Relaxed structures from a DFT study of a free-standing 0.57 nm diameter [110] nanowire of TiN (Fm-3m); 8 atoms per repeat

They can include metastable forms, forms that only their symmetry keeps from distorting, and reference structures, such as a clean host or a free molecule. Many lattices were held, and may come from another functional.

A wire (4 N and 4 Ti atoms), relaxed in PBEsol:
8
Lattice="2.9943 0 0 0 16 0 0 -8 13.8564" pbc="T F F"
N 1.497 4.429 4.714
Ti 0 3.649 5.739
Ti 1.497 5.916 5.761
N 1.497 2.616 6.93
N 0 5.384 6.927
Ti 0 2.084 8.095
Ti 1.497 4.351 8.118
N 0 3.571 9.143

A wire (4 N and 4 Ti atoms), relaxed in r2SCAN:
8
Lattice="2.9943 0 0 0 16 0 0 -8 13.8564" pbc="T F F"
N 1.497 4.427 4.723
Ti 0 3.651 5.724
Ti 1.497 5.984 5.717
N 0 5.364 6.905
N 1.497 2.636 6.952
Ti 0 2.016 8.139
Ti 1.497 4.349 8.133
N 0.001 3.573 9.134
